Relaxed structures: amorphous SiO2/HfO2 with an oxide layer of 50% Sc and 50% Ti

Each slab has the added oxide between SiO2 below and HfO2 above. Learned potentials melted, quenched and relaxed it. DFT then relaxed only its middle, for up to 12 steps.

A slab (Hf24O110Sc4Si24Ti4), relaxed in r2SCAN:
166
Lattice="10.5 0 0 0 10.5 0 0 0 29" pbc="T T F"
O 2.688 8.373 5.378
O 5.634 8.903 5.418
O 8.114 7.74 5.475
O 8.917 5.226 5.71
O 0.233 7.231 5.699
O 9.83 2.774 5.922
O 2.514 5.866 6.048
O 7.098 3.295 6.126
Si 9.237 6.753 6.138
Si 4.132 8.754 6.08
O 1.936 1.716 6.198
Si 1.753 7.309 6.225
Si 7.04 8.724 6.222
O 4.581 2.198 6.387
Si 8.638 3.799 6.423
O 4.945 4.82 6.368
O 7.721 10.191 6.441
Si 0.407 1.832 6.75
O 3.812 10.216 6.688
O 10.269 0.332 6.794
Si 5.612 3.394 6.792
Si 3.354 1.25 6.899
Si 3.883 5.871 6.943
O 4.424 7.41 6.968
Si 8.854 0.055 7.553
O 6.888 8.104 7.743
O 9.16 6.843 7.761
O 1.863 7.658 7.845
O 8.757 3.938 8.05
O 0.353 2.418 8.288
O 8.46 1.379 8.403
O 5.71 3.415 8.396
O 3.043 1.366 8.467
O 3.432 5.638 8.498
Si 8.254 7.881 8.615
O 9.001 9.326 8.598
Si 9.342 2.672 8.881
Si 2.546 6.866 9.123
Si 5.717 3.695 9.945
O 1.201 6.421 9.937
Si 3.582 1.672 9.972
O 7.799 7.366 10.052
O 6.422 5.133 10.184
O 3.427 7.732 10.189
O 4.713 0.546 10.34
O 4.19 3.179 10.276
O 9.265 2.688 10.476
O 1.028 4.025 10.611
O 9.214 5.369 10.631
O 6.606 2.689 10.847
O 2.266 1.645 10.946
Si 0.311 5.467 10.896
Si 7.699 5.961 10.854
O 6.996 9.73 11.419
Si 5.513 10.367 11.605
Si 1.574 2.929 11.653
O 9.279 0.433 11.824
Si 3.64 7.898 11.812
Si 9.339 2.018 11.943
O 4.504 9.219 12.139
Si 6.511 2.477 12.442
O 7.306 6.066 12.404
O 4.368 6.544 12.442
O 9.358 8.395 12.372
Si 8.378 9.672 12.371
O 2.744 3.707 12.505
O 0.557 5.852 12.454
O 0.272 2.507 12.579
O 2.243 7.816 12.636
O 5.693 1.095 12.689
O 8.082 2.518 12.905
O 5.667 3.628 13.233
Sc 2.496 5.807 13.195
Sc 5.861 5.715 13.612
Sc 0.223 7.696 13.596
O 7.919 9.947 13.886
Ti 3.779 3.227 14.04
O 1.773 0.807 14.236
O 3.9 5.005 14.652
O 2.117 3.398 14.854
O 1.475 6.162 14.909
O 4.144 1.745 15.004
O 1.019 8.955 15.002
O 8.363 4.893 15.069
O 6.71 6.872 15.2
O 4.302 8.749 15.208
O 9.287 1.898 15.448
O 9.433 7.41 15.412
Hf 0.821 1.975 15.46
Hf 2.739 10.067 15.479
Sc 8.019 0.017 15.693
Ti 7.91 3.173 15.736
Si 8.233 6.382 15.727
O 6.809 1.599 15.882
Ti 2.184 4.973 16.018
O 6.024 3.999 16.206
Ti 5.584 8.079 16.258
O 6.652 9.354 16.664
O 1.62 0.829 16.842
Hf 5.035 1.904 16.794
O 0.853 3.78 16.826
Hf 0.318 8.547 16.878
O 2.324 8.862 17.142
O 9.263 9.846 17.186
O 2.728 5.9 17.441
O 8.023 6.234 17.385
O 4.141 0.255 17.453
O 8.225 3.546 17.457
O 3.412 3.114 17.611
O 5.264 6.86 17.744
Hf 6.461 4.898 17.924
O 0.114 6.978 18.026
O 5.925 2.706 18.53
Hf 1.326 3.264 18.671
Hf 2.591 10.096 18.725
O 10.399 1.873 18.874
O 0.626 9.628 18.927
Hf 3.688 6.481 19.05
Hf 9.235 6.374 19.197
Hf 9.245 10.099 19.224
Hf 8.829 2.993 19.3
O 10.328 4.501 19.321
Hf 4.24 3.161 19.429
O 5.085 4.992 19.398
O 2.654 1.567 19.672
O 7.781 4.849 19.687
O 2.981 8.295 19.684
O 8.432 8.274 19.652
O 8.015 1.181 19.753
O 2.621 4.619 19.76
O 3.933 3.047 21.401
O 9.184 3.039 21.403
O 3.939 6.539 21.401
O 9.188 6.542 21.4
O 3.938 10.037 21.404
O 9.187 10.039 21.402
O 1.408 3.04 21.598
O 6.658 3.041 21.597
O 1.414 6.542 21.592
O 6.663 6.542 21.6
O 1.411 10.041 21.598
O 6.661 10.039 21.594
Hf 2.524 1.291 21.887
Hf 7.775 1.291 21.887
Hf 2.526 4.792 21.885
Hf 7.775 4.791 21.886
Hf 2.53 8.292 21.887
Hf 7.779 8.291 21.888
Hf 5.187 3.041 22.984
Hf 10.438 3.039 22.987
Hf 5.192 6.54 22.986
Hf 10.445 6.54 22.982
Hf 5.195 10.039 22.985
Hf 10.442 10.038 22.986
O 1.088 1.289 23.414
O 3.898 1.296 23.356
O 6.338 1.289 23.41
O 9.147 1.291 23.36
O 1.088 4.791 23.408
O 3.895 4.794 23.361
O 6.337 4.789 23.411
O 9.148 4.794 23.357
O 1.094 8.289 23.41
O 3.903 8.29 23.361
O 6.344 8.292 23.412
O 9.154 8.292 23.36

A slab (Hf24O110Sc4Si24Ti4), relaxed in r2SCAN:
166
Lattice="10.5 0 0 0 10.5 0 0 0 29" pbc="T T F"
O 8.064 9.692 5.253
O 6.904 7.275 5.494
O 8.141 2.042 5.694
O 1.685 6.778 5.764
O 9.667 7.594 5.768
O 1.143 9.414 5.758
O 4.306 6.373 5.89
Si 8.178 8.204 5.958
O 1.596 1.596 6.072
O 2.412 4.269 6.132
Si 8.206 0.493 6.248
Si 0.683 7.931 6.292
O 10.346 3.455 6.447
Si 2.838 5.842 6.418
Si 5.647 7.048 6.546
Si 0.858 0.258 6.64
Si 1.409 3.101 6.705
O 9.749 0.4 6.762
Si 8.802 3.103 6.771
O 8.108 4.556 6.946
O 6.993 0.261 7.343
O 5.395 8.51 7.276
O 7.948 8.412 7.579
O 6.148 6.028 7.695
O 0.767 7.976 7.922
O 2.857 6.079 8.011
Si 6.639 9.309 8.011
O 8.52 2.298 8.167
O 1.36 10.481 8.162
O 1.627 2.932 8.292
Si 7.375 5.182 8.263
Si 0.899 9.18 9.013
O 6.852 3.969 9.197
O 8.409 5.91 9.294
O 4.397 4.255 9.39
Si 3.159 5.313 9.475
O 6.079 1.877 9.644
Si 7.684 2.562 9.607
O 6.662 9.414 9.624
Si 1.882 2.748 9.841
O 10.144 9.816 9.824
O 3.328 2.002 9.991
Si 4.782 2.797 10.052
O 1.925 8.668 10.129
O 2.018 4.364 10.243
O 3.537 6.584 10.423
O 8.42 1.198 10.509
O 0.678 1.827 10.479
Si 9.991 0.707 10.648
O 4.375 9.204 10.624
O 8.555 3.551 10.732
Si 8.45 5.171 10.767
Si 3.221 8.103 10.865
Si 5.904 9.421 11.041
O 9.768 5.752 11.524
O 7.153 5.703 11.641
O 4.986 2.852 11.689
O 6.154 0.35 11.933
O 6.385 8.236 12.027
O 9.864 0.238 12.228
O 3.072 8.118 12.479
Si 5.135 1.546 12.611
Ti 8.227 0.738 12.748
Si 7.013 6.901 12.715
O 0.496 7.772 12.699
Si 9.921 6.568 12.901
O 3.828 0.807 13.132
O 8.498 7.268 13.261
Si 1.837 8.154 13.475
O 8.733 2.23 13.699
O 5.919 2.139 13.917
O 6.172 6.403 14.027
O 10.392 5.619 14.109
O 7.765 10.125 14.052
O 1.725 9.582 14.314
O 2.118 7.177 14.767
Sc 3.122 0.562 14.901
Ti 8.825 2.511 15.435
O 1.857 1.961 15.459
Ti 5.937 2.66 15.649
O 7.454 3.986 15.572
Sc 0.876 5.876 15.72
Hf 6.5 5.778 15.844
Sc 7.242 9.879 15.908
O 4.979 4.37 16.003
O 10.329 7.787 15.982
O 9.806 1.147 16.113
O 7.282 1.45 16.059
O 10.292 3.844 16.063
O 4.561 1.39 16.213
O 7.325 7.792 16.186
Hf 1.637 8.732 16.2
Si 1.256 3.086 16.378
O 3.508 9.425 16.365
O 2.244 4.352 16.657
O 2.313 7.238 17.442
Hf 8.942 7.635 17.373
O 7.935 5.756 17.541
O 8.519 9.685 17.611
O 5.292 6.271 17.739
O 0.778 9.87 17.722
O 5.858 9.866 17.727
O 0.002 6.108 17.844
O 0.749 2.536 17.877
O 5.827 2.788 17.852
Hf 4.28 4.279 17.94
O 8.626 2.63 18
Hf 9.757 0.835 18.074
Ti 4.642 0.944 18.059
Sc 4.183 8.278 18.08
Hf 9.42 4.434 18.258
O 3.441 2.428 18.557
O 3.438 10.297 18.821
Hf 1.555 6.457 19.245
O 2.762 4.786 19.284
Hf 6.691 6.186 19.346
O 8.04 7.782 19.277
Hf 7.085 2.609 19.423
Hf 7.062 9.612 19.361
Hf 1.793 2.961 19.516
Hf 1.685 9.596 19.508
O 8.214 0.809 19.585
O 8.018 4.494 19.697
O 2.905 7.94 19.686
O 0.599 0.986 19.841
O 5.649 1.011 19.79
O 0.278 4.419 19.829
O 5.451 4.493 19.773
O 0.326 8.035 19.847
O 5.592 8.024 19.804
O 1.462 2.739 21.503
O 6.718 2.735 21.511
O 1.467 6.234 21.503
O 6.718 6.228 21.508
O 1.462 9.732 21.502
O 6.712 9.738 21.509
O 4.188 2.735 21.696
O 9.438 2.739 21.707
O 4.19 6.234 21.704
O 9.439 6.238 21.699
O 4.186 9.737 21.705
O 9.432 9.735 21.694
Hf 0.048 0.985 21.983
Hf 5.303 0.987 21.994
Hf 0.053 4.489 21.988
Hf 5.305 4.484 21.991
Hf 0.052 7.988 21.984
Hf 5.301 7.986 21.991
Hf 2.715 2.734 23.087
Hf 7.966 2.736 23.097
Hf 2.714 6.234 23.09
Hf 7.968 6.235 23.092
Hf 2.712 9.734 23.089
Hf 7.966 9.734 23.091
O 1.415 0.985 23.455
O 3.857 0.989 23.515
O 6.668 0.989 23.47
O 9.11 0.98 23.511
O 1.417 4.49 23.465
O 3.859 4.48 23.51
O 6.669 4.484 23.469
O 9.112 4.49 23.516
O 1.419 7.987 23.459
O 3.86 7.984 23.515
O 6.671 7.984 23.461
O 9.113 7.987 23.512

A slab (Hf24O110Sc4Si24Ti4), relaxed in r2SCAN:
166
Lattice="10.5 0 0 0 10.5 0 0 0 28" pbc="T T F"
O 3.106 8.949 5.013
O 0.48 10.253 5.042
O 5.95 8.423 5.164
O 4.925 0.256 5.493
O 8.492 9.428 5.601
O 8.967 1.576 5.742
Si 4.584 9.181 5.691
Si 1.683 9.349 5.736
O 7.892 6.78 5.839
Si 9.61 0.079 5.92
Si 7.364 8.308 6.008
O 0.907 7.991 6.129
O 6.48 2.259 6.257
O 8.209 4.13 6.432
O 10.202 5.732 6.552
Si 5.309 1.259 6.698
Si 8.014 2.541 6.664
Si 8.597 5.654 6.783
O 2.145 10.183 7.048
O 3.987 2.076 7.066
Si 0.682 6.831 7.208
O 4.511 8.769 7.285
O 10.131 0.107 7.478
O 2.105 6.207 7.579
O 7.072 8.589 7.592
Si 1.116 0.447 8.041
O 5.833 0.377 7.96
O 1.533 2.036 8.026
O 8.243 2.182 8.236
Si 5.747 9.278 8.23
Si 3.064 2.583 8.264
O 3.358 4.165 8.332
O 8.265 6.064 8.333
O 0.012 7.313 8.612
Si 2.675 5.5 8.899
Si 9.128 6.989 9.359
O 1.236 10.285 9.465
O 3.462 1.936 9.7
O 3.639 6.522 9.738
O 8.681 8.505 9.695
Si 8.048 1.841 9.803
O 5.726 8.923 9.774
O 1.514 5.07 10.004
O 8.962 0.562 10.139
O 6.527 1.449 10.279
O 8.543 3.035 10.803
O 9.255 6.197 10.763
Si 9.013 9.609 10.809
O 2.265 8.471 10.95
Si 1.445 9.857 10.992
Si 3.293 7.252 11.167
Si 3.086 1.953 11.277
O 6.895 7.1 11.322
Si 6.125 8.572 11.305
O 2.146 0.678 11.648
Si 1.707 4.791 11.614
O 10.451 9.512 11.559
O 2.446 3.356 11.727
Si 5.937 1.252 11.782
O 7.732 9.374 11.832
O 4.609 7.903 11.877
Si 8.185 6.366 11.987
O 5.527 10.127 12.03
O 4.494 1.896 12.061
O 2.656 6.062 12.12
Si 8.13 3.287 12.367
O 7.696 4.87 12.48
O 0.413 4.638 12.56
O 6.977 2.148 12.697
O 8.909 7.295 13.158
O 9.291 3.052 13.502
O 2.764 9.346 13.551
O 6.26 7.784 13.824
Hf 4.725 9.142 13.872
Ti 7.917 9.079 13.892
O 9.074 10.343 14.083
Si 10.42 4.383 14.154
O 6.433 10.29 14.397
O 0.885 5.775 14.658
O 9.109 5.254 14.786
O 1.051 0.701 15.013
Sc 9.696 1.528 14.971
Ti 9.803 6.93 15.011
Ti 2.064 9.822 15.129
Sc 5.865 6.356 15.201
O 4.768 2.304 15.254
O 0.514 3.301 15.252
O 4.354 5.038 15.344
O 4.181 7.626 15.283
Sc 2.671 6.149 15.445
O 8.28 8.078 15.441
O 0.898 8.288 15.421
O 4.173 10.131 15.596
Ti 5.879 1.009 15.727
O 7.529 1.918 15.78
Hf 4.346 3.508 16.802
O 9.745 1.808 17.034
O 6.318 4.516 17.017
O 2.441 4.653 16.997
O 9.814 6.899 16.988
O 6.068 7.213 17.016
O 6.238 9.802 17.141
O 2.602 7.213 17.214
Hf 4.379 8.502 17.249
O 2.355 9.709 17.185
O 9.625 9.558 17.337
Hf 7.87 3.11 17.43
Hf 0.89 3.155 17.393
O 9.55 4.258 17.386
Sc 7.903 8.4 17.43
O 2.836 2.158 17.51
Hf 0.766 8.328 17.549
O 5.628 1.963 17.629
Hf 9.628 0.521 18.691
Hf 2.468 0.55 18.699
Hf 9.595 5.739 18.725
Hf 2.643 5.82 18.744
Hf 6.122 5.817 18.674
Hf 6.257 0.45 18.789
O 7.892 6.91 18.817
O 0.807 1.704 18.931
O 7.919 1.689 18.863
O 4.415 7.084 18.88
O 4.357 4.465 18.979
O 0.828 6.921 19.03
O 4.335 9.976 19.017
O 0.951 4.393 19.132
O 7.761 4.407 19.206
O 0.874 9.688 19.209
O 7.851 9.675 19.206
O 2.605 0.336 20.829
O 6.106 0.335 20.833
O 9.606 0.336 20.833
O 2.607 5.587 20.838
O 6.106 5.583 20.836
O 9.61 5.587 20.835
O 2.61 3.06 21.028
O 6.109 3.056 21.029
O 9.61 3.06 21.033
O 2.61 8.308 21.031
O 6.11 8.306 21.027
O 9.608 8.308 21.029
Hf 0.859 4.175 21.32
Hf 4.36 4.174 21.318
Hf 7.859 4.172 21.317
Hf 0.858 9.423 21.314
Hf 4.36 9.421 21.313
Hf 7.86 9.423 21.316
Hf 2.609 1.585 22.415
Hf 6.108 1.585 22.419
Hf 9.609 1.585 22.419
Hf 2.608 6.837 22.423
Hf 6.108 6.836 22.419
Hf 9.608 6.836 22.42
O 0.858 0.29 22.786
O 4.358 0.289 22.784
O 7.859 0.289 22.79
O 0.861 2.73 22.843
O 4.358 2.731 22.843
O 7.857 2.73 22.845
O 0.858 5.541 22.794
O 4.36 5.54 22.791
O 7.859 5.54 22.789
O 0.858 7.984 22.843
O 4.36 7.982 22.843
O 7.857 7.981 22.844

A slab (Hf24O110Sc4Si24Ti4), relaxed in r2SCAN:
166
Lattice="10.5 0 0 0 10.5 0 0 0 29" pbc="T T F"
O 5.563 3.87 5.283
O 8.309 4.967 5.297
O 2.836 3.386 5.517
O 0.028 6.51 5.556
O 0.514 9.245 5.672
O 0.252 3.848 5.78
O 1.137 1.319 5.975
Si 7.028 4.199 5.985
Si 9.777 5.136 6.019
O 6.629 0.207 6.177
O 9.182 0.542 6.196
O 7.637 2.713 6.193
Si 4.324 3.213 6.159
O 4.456 1.588 6.288
Si 1.472 2.885 6.253
O 4.326 9.26 6.336
Si 0.607 7.782 6.386
Si 0.201 0.11 6.508
Si 5.103 0.162 6.729
Si 7.81 1.194 6.693
O 2.194 7.564 6.705
O 6.644 5.121 7.28
Si 3.623 8.075 7.275
O 4.559 6.758 7.489
O 4.365 4.037 7.581
O 9.522 5.233 7.606
O 10.154 7.907 7.71
O 1.792 2.909 7.845
Si 5.218 5.362 8.048
O 0.399 10.289 8.129
O 5.194 0.178 8.337
O 7.838 1.337 8.294
O 3.38 8.829 8.701
Si 10.381 8.952 8.942
Si 10.056 5.772 9.005
O 10.056 2.492 9.101
Si 0.991 3.255 9.21
O 0.882 4.903 9.223
Si 4.096 10.111 9.407
O 8.885 9.219 9.469
Si 8.607 1.915 9.579
O 5.373 5.408 9.657
O 9.413 6.642 10.063
O 0.988 8.674 10.082
O 3.211 0.638 10.218
O 7.782 3.161 10.2
O 1.571 2.996 10.705
O 4.933 9.487 10.66
O 8.678 0.843 10.805
Si 8.611 9.723 10.978
Si 5.759 5.594 11.234
Si 8.216 3.961 11.54
O 9.821 4.12 11.502
O 7.326 5.299 11.535
O 5.515 7.134 11.64
Si 0.832 8.848 11.692
O 7.282 9.159 11.66
Si 5.753 8.704 11.788
O 9.766 9.147 11.936
Si 0.779 3.603 12.01
Sc 3.735 0.377 12.17
O 4.885 4.635 12.201
O 1.627 10.152 12.31
O 1.414 7.533 12.437
O 4.746 2.002 12.56
O 1.474 4.909 12.651
O 7.966 3.119 12.891
O 0.665 2.395 13.109
O 5.118 9.424 13.103
Si 4.744 3.416 13.28
Si 1.321 6.304 13.475
Ti 0.996 0.743 13.796
O 2.949 0.655 14.126
O 9.872 10.41 14.146
O 3.401 3.614 14.191
Si 7.56 3.231 14.443
O 5.949 3.55 14.432
O 10.476 6.34 14.366
O 2.578 6.356 14.522
O 5.867 7.198 14.849
Sc 5.895 9.056 14.973
O 8.012 1.884 15.185
O 8.152 4.532 15.257
Ti 2.915 4.825 15.455
O 0.981 0.787 15.748
Hf 9.205 0.463 15.924
Sc 6.426 5.815 16.011
O 7.735 9.575 15.968
Hf 2.942 0.6 16.114
Hf 9.736 5.657 16.052
O 1.245 4.438 16.209
O 4.376 9.573 16.209
O 4.448 4.822 16.457
O 8.197 6.856 16.483
O 3.186 2.139 17.356
O 10.456 6.863 17.622
O 9.3 1.793 17.658
O 6.015 7.281 17.7
O 9.8 9.63 17.719
O 9.567 4.404 17.83
Hf 7.876 8.502 17.772
O 6.424 2.196 17.923
O 6.601 4.63 17.869
O 2.762 7.4 17.918
O 2.515 9.979 17.855
Sc 1.098 3.532 18.101
Hf 4.714 3.509 18.123
Hf 4.468 8.603 18.121
O 6.253 9.745 18.108
Hf 1.05 8.43 18.325
Ti 8.028 3.165 18.398
O 2.845 4.606 18.494
O 1.044 1.79 19.172
Hf 9.748 0.62 19.341
O 8.132 7.106 19.326
Hf 2.79 0.803 19.429
Hf 6.31 0.752 19.412
Hf 9.812 5.836 19.401
Hf 6.351 5.99 19.402
O 4.492 1.861 19.52
Ti 2.819 6.147 19.485
O 4.477 7.034 19.668
O 8.071 1.943 19.797
O 1.119 7.088 19.83
O 4.373 9.821 19.791
O 8.102 9.876 19.766
O 0.784 4.487 19.86
O 4.922 4.493 19.851
O 8.081 4.563 19.877
O 0.931 9.806 19.864
O 2.783 0.484 21.496
O 6.288 0.482 21.495
O 9.787 0.486 21.496
O 2.792 5.735 21.509
O 6.291 5.734 21.509
O 9.794 5.739 21.515
O 2.787 3.208 21.701
O 6.29 3.207 21.698
O 9.79 3.211 21.704
O 2.792 8.455 21.693
O 6.29 8.453 21.694
O 9.791 8.458 21.701
Hf 1.04 4.326 21.997
Hf 4.54 4.323 21.989
Hf 8.04 4.325 21.994
Hf 1.042 9.573 21.977
Hf 4.541 9.571 21.976
Hf 8.039 9.571 21.98
Hf 2.787 1.733 23.084
Hf 6.288 1.733 23.082
Hf 9.787 1.733 23.085
Hf 2.793 6.988 23.091
Hf 6.291 6.987 23.092
Hf 9.793 6.99 23.098
O 4.538 0.44 23.447
O 1.035 0.438 23.453
O 8.037 0.438 23.452
O 1.038 2.88 23.518
O 4.538 2.881 23.513
O 8.037 2.88 23.517
O 1.048 5.692 23.473
O 4.543 5.691 23.464
O 8.041 5.692 23.47
O 1.045 8.136 23.511
O 4.541 8.136 23.512
O 8.039 8.135 23.513

A slab (Hf24O110Sc4Si24Ti4), relaxed in r2SCAN:
166
Lattice="10.5 0 0 0 10.5 0 0 0 29" pbc="T T F"
O 8.124 0.929 5.285
O 7.974 6.078 5.429
O 9.106 3.44 5.486
O 7.489 8.835 5.502
O 5.513 0.102 5.598
O 0.269 1.223 5.557
Si 9.298 1.867 5.923
Si 7.098 10.354 5.947
O 2.879 0.58 6.098
O 4.642 2.486 6.19
Si 8.251 4.642 6.208
O 5.643 7.14 6.223
Si 7.268 7.373 6.183
O 6.774 4.021 6.408
O 4.247 4.987 6.445
O 1.047 9.253 6.362
Si 1.318 0.357 6.478
Si 4.408 0.924 6.482
O 2.831 7.26 6.541
Si 5.257 3.793 6.877
Si 4.265 6.544 6.865
Si 1.547 7.996 7.268
O 9.171 1.807 7.544
O 7.22 0.104 7.559
O 9.016 5.047 7.597
O 0.276 7.023 7.551
O 8.074 7.434 7.616
O 1.049 0.831 8.015
O 4.71 0.629 8.072
Si 9.333 6.546 8.171
O 5.75 8.758 8.375
O 5.366 3.629 8.489
O 4.401 6.579 8.487
Si 6.03 10.327 8.613
Si 10.263 1.562 8.696
O 2.059 8.61 8.676
O 2.837 3.448 9.049
O 0.335 2.864 9.397
Si 5.161 7.669 9.41
Si 4.377 3.379 9.704
O 9.368 6.911 9.809
O 9.305 0.888 9.894
O 6.646 10.491 10.037
Si 1.694 3.181 10.184
Si 2.565 8.606 10.21
O 5.153 2.09 10.332
O 4.161 8.567 10.285
O 6.191 6.983 10.434
Si 8.089 0.222 10.748
O 4.344 4.423 10.948
O 2.058 7.31 11.024
O 2.171 9.988 10.951
O 2.388 2.031 11.106
O 8.643 9.254 11.089
O 1.216 4.366 11.154
Si 9.159 7.721 11.248
Si 5.689 1.548 11.768
Si 2.835 0.656 11.852
O 7.307 1.106 11.939
O 4.458 0.508 12.127
Si 6.394 6.912 12.061
O 8.028 7.019 12.204
O 10.444 7.823 12.228
Si 4.934 4.295 12.459
O 6.11 5.389 12.58
Si 1.498 7.405 12.561
O 5.574 2.834 12.763
Ti 0.552 4.462 12.835
O 5.506 7.973 12.854
O 9.295 4.748 13.075
O 2.137 0.684 13.293
O 1.409 5.971 13.333
O 3.752 4.565 13.526
O 2.477 8.303 13.466
O 0.841 2.95 13.787
Sc 4.261 8.346 14.306
Si 1.715 1.757 14.433
Ti 8.521 5.729 14.44
O 7.045 6.717 14.746
O 3.026 2.345 15.184
O 9.889 6.631 15.18
Ti 3.422 4.875 15.289
O 4.348 6.531 15.444
O 4.813 10.031 15.441
O 0.91 0.88 15.535
O 7.978 4.66 15.901
O 1.694 4.935 16.009
Sc 6.558 0.258 16.285
O 4.804 4.19 16.262
Hf 6.207 5.816 16.268
O 8.304 9.672 16.269
Sc 9.634 0.706 16.362
Sc 3.593 0.866 16.443
O 7.998 1.905 16.399
Ti 0.541 6.333 16.511
O 1.698 7.683 16.654
O 5.342 1.58 17.339
O 6.946 7.057 17.644
Hf 8.376 3.423 17.668
O 10.155 2.304 17.835
O 10.193 4.901 17.842
O 9.983 7.49 17.949
O 2.736 10.126 17.901
O 2.898 2.242 17.993
O 6.522 4.469 18.088
O 6.538 9.858 18.087
O 10.061 10.121 18.092
Hf 8.204 8.712 18.192
Hf 4.657 3.416 18.306
O 3.029 4.746 18.255
Hf 1.215 8.821 18.279
Hf 1.294 3.502 18.438
O 8.007 1.985 19.207
O 4.837 7.118 19.352
Hf 6.568 6.061 19.544
O 1.51 7.242 19.494
Hf 6.294 0.681 19.575
Hf 2.985 0.777 19.602
Hf 9.863 0.989 19.608
Hf 9.93 6.102 19.587
Hf 3.213 6.137 19.675
O 1.179 2.018 19.835
O 4.761 2.047 19.8
O 8.222 7.303 19.811
O 8.398 4.74 19.904
O 8.277 10.014 19.998
O 1.118 4.714 20.055
O 4.833 4.678 20.064
O 1.267 9.963 20.06
O 4.652 10.049 20.093
O 3 0.627 21.689
O 6.5 0.628 21.691
O 10 0.621 21.692
O 3.001 5.879 21.694
O 6.5 5.88 21.696
O 10.004 5.87 21.696
O 10.002 3.345 21.887
O 3.001 3.353 21.89
O 6.504 3.354 21.884
O 3.002 8.601 21.891
O 6.5 8.601 21.889
O 10.001 8.594 21.877
Hf 1.251 4.466 22.179
Hf 4.752 4.47 22.174
Hf 8.254 4.468 22.178
Hf 1.25 9.715 22.17
Hf 4.75 9.718 22.176
Hf 8.252 9.717 22.172
Hf 3 1.88 23.275
Hf 6.501 1.884 23.273
Hf 10 1.877 23.277
Hf 3 7.13 23.28
Hf 6.5 7.133 23.28
Hf 10.001 7.132 23.276
O 1.249 0.585 23.642
O 4.748 0.59 23.646
O 8.25 0.587 23.644
O 4.749 5.839 23.648
O 8.251 5.839 23.649
O 1.249 3.027 23.707
O 4.753 3.03 23.699
O 8.251 3.029 23.704
O 1.253 5.837 23.65
O 1.246 8.279 23.702
O 4.751 8.281 23.708
O 8.254 8.281 23.7
